Relaxed structures from a DFT study of these cases:
- the reaction In* + pyridine(g) → In(py)* (py = pyridine) at a top In atom (originally bonded to 6 F) on InF3(01-12)
- the reaction In(py)* + 3 F* → In vacancy + InF3(py)(g) (py = pyridine) at a top In atom (originally bonded to 6 F) on InF3(01-12)
- the reaction In* + 3 F* → In vacancy + InF3(g) at a top In atom (originally bonded to 6 F) on InF3(01-12)
- the reaction In* + 3 F* + pyridine(g) → In vacancy + InF3(py)(g) (py = pyridine) at a top In atom (originally bonded to 6 F) on InF3(01-12)
- the vacancy left by removing a top In atom (originally bonded to 6 F) and 3 F on InF3(01-12)
- the etch reaction InF3(s) + pyridine(g) → InF3(py)(g) (py = pyridine) of bulk InF3 (R-3c)
- a top In atom (originally bonded to 6 F) carrying 1 py (py = pyridine) on InF3(01-12)

They can include metastable forms and reference structures, such as a clean host or a free molecule. Learned potentials proposed many of the starting structures, and made any amorphous part.

A slab (C5F72H5In24N), relaxed in r2SCAN+rVV10 with the first 24 atoms held:
107
Lattice="11.4597 0 0 5.7299 10.2496 0 0 0 30" pbc="T T F"
F 4.925 1.24 6.003
F 10.655 1.24 6.003
F 7.801 6.435 6
F 13.531 6.436 6
F 10.554 8.828 6.565
F 16.284 8.828 6.565
F 7.689 9.105 6.56
F 13.419 9.105 6.56
F 5.389 3.709 6.727
F 11.118 3.709 6.727
F 2.524 3.971 6.723
F 8.254 3.971 6.723
In 0.406 0.037 7.272
In 6.136 0.037 7.272
F 1.966 1.437 7.312
F 7.696 1.437 7.312
In 3.796 2.465 7.317
In 9.526 2.465 7.317
In 6.662 5.218 7.319
In 12.392 5.218 7.319
F 4.825 6.239 7.313
F 10.555 6.239 7.314
In 9 7.645 7.278
In 14.73 7.645 7.277
F 4.719 0.987 8.479
F 10.478 1.013 8.49
F 7.559 6.72 8.461
F 13.274 6.729 8.459
F 9.62 8.357 9.141
F 15.361 8.383 9.117
F 6.767 9.583 9.136
F 12.488 9.579 9.125
F 3.727 3.347 9.193
F 9.447 3.349 9.193
F 6.608 4.327 9.198
F 12.355 4.287 9.176
F 5.854 6.792 10.531
F 11.583 6.758 10.546
F 2.993 0.881 10.58
F 8.741 0.866 10.605
F 14.532 5.904 10.57
F 5.978 1.767 10.667
F 8.771 5.94 10.653
F 11.678 1.748 10.765
In 4.11 2.548 11.085
In 9.811 2.572 11.097
In 6.926 5.12 11.116
In 12.693 5.087 11.077
In 9.813 7.657 11.112
In 15.513 7.651 11.075
In 6.95 10.226 11.123
In 12.668 10.237 11.103
F 13.65 8.453 11.462
F 5.093 4.289 11.597
F 10.83 4.309 11.563
F 8.004 8.524 11.626
F 16.611 9.332 11.585
F 10.853 9.383 11.596
F 2.336 3.433 11.673
F 8.038 3.468 11.66
F 4.323 1.763 13.015
F 13.061 5.823 12.986
F 7.196 5.913 13.036
F 4.39 6.797 12.957
F 1.469 0.601 13.111
F 7.113 0.672 13.066
F 9.883 1.88 13.068
F 10.113 6.972 13.05
F 12.036 3.367 13.688
F 14.892 9.191 13.673
F 6.389 3.474 13.757
F 9.183 9.209 14.387
F 12.16 8.54 14.595
F 3.501 3.978 14.717
F 6.107 8.682 14.742
In 13.065 4.803 14.803
In 4.285 7.666 14.824
In 4.94 2.464 14.864
In 10.498 2.636 14.904
In 7.169 5.044 14.922
In 13.466 10.116 14.884
F 9.034 4.081 14.987
In 10.294 7.567 15.036
In 7.532 10.223 15.049
F 11.329 5.809 15.261
F 14.191 6.413 15.484
F 8.401 6.606 15.506
F 6.068 0.896 15.633
F 11.516 0.983 15.556
F 3.237 1.468 15.589
F 8.858 1.469 15.583
F 5.555 6.214 15.572
F 11.989 3.543 16.169
F 6.081 3.697 16.196
F 14.738 8.957 16.176
F 10.466 8.163 16.908
H 5.556 9.224 17.154
N 7.569 9.703 17.194
H 9.562 10.193 17.407
C 6.441 9.259 17.776
C 8.687 9.826 17.921
C 6.404 8.902 19.108
C 8.72 9.484 19.262
H 5.477 8.55 19.54
H 9.649 9.58 19.807
C 7.567 9.009 19.863
H 7.568 8.729 20.909

A slab (C5F72H5In24N), relaxed in r2SCAN+rVV10 with the first 24 atoms held:
107
Lattice="11.4597 0 0 5.7299 10.2496 0 0 0 30" pbc="T T F"
F 4.925 1.24 6.003
F 10.655 1.24 6.003
F 7.801 6.435 6
F 13.531 6.436 6
F 10.554 8.828 6.565
F 16.284 8.828 6.565
F 7.689 9.105 6.56
F 13.419 9.105 6.56
F 5.389 3.709 6.727
F 11.118 3.709 6.727
F 2.524 3.971 6.723
F 8.254 3.971 6.723
In 0.406 0.037 7.272
In 6.136 0.037 7.272
F 1.966 1.437 7.312
F 7.696 1.437 7.312
In 3.796 2.465 7.317
In 9.526 2.465 7.317
In 6.662 5.218 7.319
In 12.392 5.218 7.319
F 4.825 6.239 7.313
F 10.555 6.239 7.314
In 9 7.645 7.278
In 14.73 7.645 7.277
F 4.726 0.991 8.481
F 10.474 1.021 8.492
F 7.558 6.72 8.464
F 13.288 6.72 8.461
F 9.643 8.366 9.121
F 15.354 8.375 9.124
F 12.477 9.561 9.122
F 3.709 3.325 9.208
F 9.422 3.349 9.188
F 6.606 4.297 9.182
F 12.363 4.292 9.182
F 6.759 9.626 9.153
F 5.821 6.742 10.505
F 11.578 6.75 10.505
F 8.716 0.85 10.586
F 3.009 0.852 10.628
F 8.779 5.889 10.611
F 14.513 5.894 10.607
F 5.943 1.74 10.705
F 11.679 1.731 10.788
In 4.083 2.547 11.113
In 9.801 2.545 11.07
In 6.929 5.095 11.089
In 12.668 5.089 11.098
In 9.795 7.623 11.074
In 15.511 7.637 11.081
In 12.651 10.213 11.096
In 6.956 10.211 11.176
F 10.803 4.296 11.513
F 7.93 8.41 11.457
F 13.649 8.443 11.478
F 5.091 4.282 11.593
F 10.863 9.315 11.621
F 16.602 9.316 11.597
F 2.316 3.446 11.709
F 8.03 3.442 11.666
F 9.889 1.851 13.042
F 7.221 5.897 13.008
F 13.019 5.907 13.002
F 4.4 6.822 12.987
F 10.196 6.812 12.968
F 7.109 0.649 13.06
F 4.275 1.8 13.067
F 1.489 0.55 13.153
F 11.957 3.571 13.678
F 14.885 9.205 13.689
F 6.326 3.468 13.756
F 9.029 9.084 13.797
F 12.045 8.661 14.745
In 12.978 4.954 14.849
In 4.332 7.719 14.849
In 10.17 7.683 14.841
F 6.182 8.654 14.755
In 4.88 2.508 14.915
In 10.537 2.612 14.856
F 3.356 3.956 14.861
F 9.039 4.049 14.928
In 7.173 5.01 14.878
In 13.484 10.165 14.892
In 7.727 10.072 15.107
F 11.751 1.084 15.407
F 11.363 6.137 15.489
F 14.217 6.478 15.498
F 8.43 6.554 15.47
F 6.146 1.015 15.635
F 8.963 1.446 15.62
F 5.589 6.222 15.56
F 3.29 1.394 15.668
F 6.071 3.739 16.206
F 11.882 3.681 16.177
F 14.724 8.984 16.182
F 9.41 8.925 16.264
H 7.187 7.743 17.06
N 7.088 9.791 17.258
H 1.218 1.57 17.602
C 6.895 8.55 17.721
C 1.047 0.59 18.029
C 6.347 8.312 18.969
C 0.513 0.429 19.296
H 6.186 7.294 19.296
C 6.011 9.395 19.769
H 11.731 1.302 19.887
H 5.572 9.241 20.747

A slab (C5F72H5In24N), relaxed in r2SCAN+rVV10 with the first 24 atoms held:
107
Lattice="11.4597 0 0 5.7299 10.2496 0 0 0 30" pbc="T T F"
F 4.925 1.24 6.003
F 10.655 1.24 6.003
F 7.801 6.435 6
F 13.531 6.436 6
F 10.554 8.828 6.565
F 16.284 8.828 6.565
F 7.689 9.105 6.56
F 13.419 9.105 6.56
F 5.389 3.709 6.727
F 11.118 3.709 6.727
F 2.524 3.971 6.723
F 8.254 3.971 6.723
In 0.406 0.037 7.272
In 6.136 0.037 7.272
F 1.966 1.437 7.312
F 7.696 1.437 7.312
In 3.796 2.465 7.317
In 9.526 2.465 7.317
In 6.662 5.218 7.319
In 12.392 5.218 7.319
F 4.825 6.239 7.313
F 10.555 6.239 7.314
In 9 7.645 7.278
In 14.73 7.645 7.277
F 4.717 0.982 8.477
F 10.466 1.015 8.489
F 7.556 6.726 8.463
F 13.294 6.715 8.461
F 9.662 8.376 9.107
F 15.36 8.373 9.122
F 12.473 9.547 9.116
F 3.712 3.318 9.21
F 9.424 3.331 9.2
F 6.612 4.301 9.185
F 12.365 4.282 9.178
F 6.76 9.653 9.165
F 5.82 6.724 10.515
F 11.576 6.727 10.475
F 8.723 0.83 10.599
F 8.786 5.865 10.593
F 14.515 5.882 10.602
F 3.02 0.834 10.66
F 5.945 1.726 10.677
F 11.68 1.718 10.804
In 9.796 7.607 11.041
In 4.091 2.538 11.112
In 9.804 2.527 11.087
In 6.939 5.086 11.102
In 12.67 5.076 11.092
In 15.51 7.629 11.074
In 12.645 10.2 11.086
In 6.961 10.204 11.212
F 7.925 8.387 11.392
F 10.814 4.274 11.531
F 13.637 8.425 11.453
F 5.104 4.266 11.601
F 10.865 9.288 11.641
F 16.604 9.3 11.601
F 2.325 3.438 11.706
F 8.035 3.428 11.678
F 10.219 6.763 12.913
F 7.129 0.711 13.019
F 7.259 5.888 13.022
F 13.012 5.893 13.002
F 4.375 6.784 12.972
F 4.319 1.786 13.06
F 9.914 1.839 13.074
F 1.484 0.562 13.192
F 14.855 9.181 13.648
F 11.995 3.522 13.689
F 6.34 3.487 13.779
F 8.852 8.923 13.766
F 12.03 8.699 14.567
F 6.04 8.785 14.63
F 3.351 3.94 14.839
In 12.978 4.942 14.849
In 10.195 7.681 14.753
In 15.759 7.697 14.821
In 13.474 10.182 14.83
In 4.881 2.514 14.915
In 10.589 2.578 14.887
In 7.203 5.023 14.908
F 9.03 3.979 14.983
In 7.719 10.014 15.152
F 11.417 6.204 15.481
F 5.653 6.297 15.546
F 14.251 6.423 15.522
F 8.503 6.556 15.481
F 6.192 1.051 15.632
F 11.902 1.154 15.581
F 9.079 1.333 15.64
F 3.296 1.359 15.623
F 14.585 8.929 16.136
F 9.597 9.069 16.134
F 6.044 3.774 16.215
F 11.827 3.754 16.181
H 16.609 10.053 16.857
N 6.991 9.186 17.202
C 5.687 9.357 17.482
H 8.738 8.237 17.722
C 7.695 8.34 17.971
C 5.044 8.675 18.501
H 15.446 8.838 18.651
C 7.121 7.629 19.012
C 5.771 7.786 19.278
H 7.737 6.952 19.589
H 5.293 7.225 20.071

A slab (C5F72H5In24N), relaxed in r2SCAN+rVV10 with the first 24 atoms held:
107
Lattice="11.4597 0 0 5.7299 10.2496 0 0 0 30" pbc="T T F"
F 4.925 1.24 6.003
F 10.655 1.24 6.003
F 7.801 6.435 6
F 13.531 6.436 6
F 10.554 8.828 6.565
F 16.284 8.828 6.565
F 7.689 9.105 6.56
F 13.419 9.105 6.56
F 5.389 3.709 6.727
F 11.118 3.709 6.727
F 2.524 3.971 6.723
F 8.254 3.971 6.723
In 0.406 0.037 7.272
In 6.136 0.037 7.272
F 1.966 1.437 7.312
F 7.696 1.437 7.312
In 3.796 2.465 7.317
In 9.526 2.465 7.317
In 6.662 5.218 7.319
In 12.392 5.218 7.319
F 4.825 6.239 7.313
F 10.555 6.239 7.314
In 9 7.645 7.278
In 14.73 7.645 7.277
F 4.711 0.981 8.474
F 10.482 1.036 8.498
F 7.561 6.715 8.463
F 13.287 6.72 8.463
F 9.48 3.439 9.14
F 15.372 8.362 9.123
F 12.468 9.546 9.114
F 6.772 9.59 9.134
F 3.719 3.349 9.194
F 6.623 4.311 9.191
F 12.344 4.322 9.208
F 9.627 8.326 9.154
F 8.702 0.888 10.473
F 5.864 6.765 10.536
F 3.017 0.864 10.589
F 5.983 1.768 10.63
F 8.804 5.918 10.649
F 14.534 5.896 10.627
F 11.59 6.728 10.607
F 11.734 1.752 10.686
In 9.846 2.542 10.961
In 4.117 2.55 11.082
In 6.956 5.096 11.108
In 12.702 5.066 11.142
In 9.818 7.643 11.14
In 15.534 7.645 11.092
In 6.97 10.228 11.131
In 12.667 10.237 11.078
F 13.677 8.474 11.465
F 16.612 9.359 11.549
F 8.104 3.448 11.617
F 5.122 4.278 11.602
F 8.003 8.516 11.626
F 10.865 9.367 11.599
F 2.327 3.39 11.703
F 10.877 4.203 11.658
F 9.943 1.701 12.873
F 7.129 0.67 13.029
F 4.388 1.729 12.974
F 7.231 5.932 13.008
F 4.46 6.905 13.004
F 1.413 0.632 13.127
F 13.074 5.783 13.057
F 10.098 6.937 13.079
F 6.508 3.453 13.718
F 14.911 9.267 13.691
F 12.02 3.427 13.985
F 3.704 4.149 14.439
F 9.073 9.137 14.406
F 12.12 8.492 14.532
In 10.341 2.537 14.676
In 4.97 2.541 14.797
F 9.068 4.107 14.866
In 13.239 4.881 14.943
In 7.17 5.065 14.887
In 15.805 7.796 14.88
F 6.113 8.86 14.907
In 13.379 10.076 14.867
In 1.842 0.114 15.091
In 10.292 7.53 15.068
F 11.389 5.795 15.384
F 8.76 1.491 15.474
F 3.243 1.627 15.477
F 14.285 6.568 15.525
F 6.024 0.921 15.565
F 11.595 1.276 15.648
F 5.639 6.32 15.558
F 8.431 6.54 15.574
F 6.1 3.749 16.157
F 14.682 9.063 16.185
F 13.074 3.781 16.581
F 10.33 8.307 16.875
H 7.702 7.976 17.099
N 7.674 10.037 17.253
H 1.927 1.842 17.554
C 7.718 8.81 17.788
C 1.971 0.875 18.045
C 7.791 8.622 19.156
C 2.048 0.752 19.419
H 7.832 7.617 19.553
H 2.07 1.646 20.028
C 7.825 9.734 19.983
H 7.889 9.614 21.058
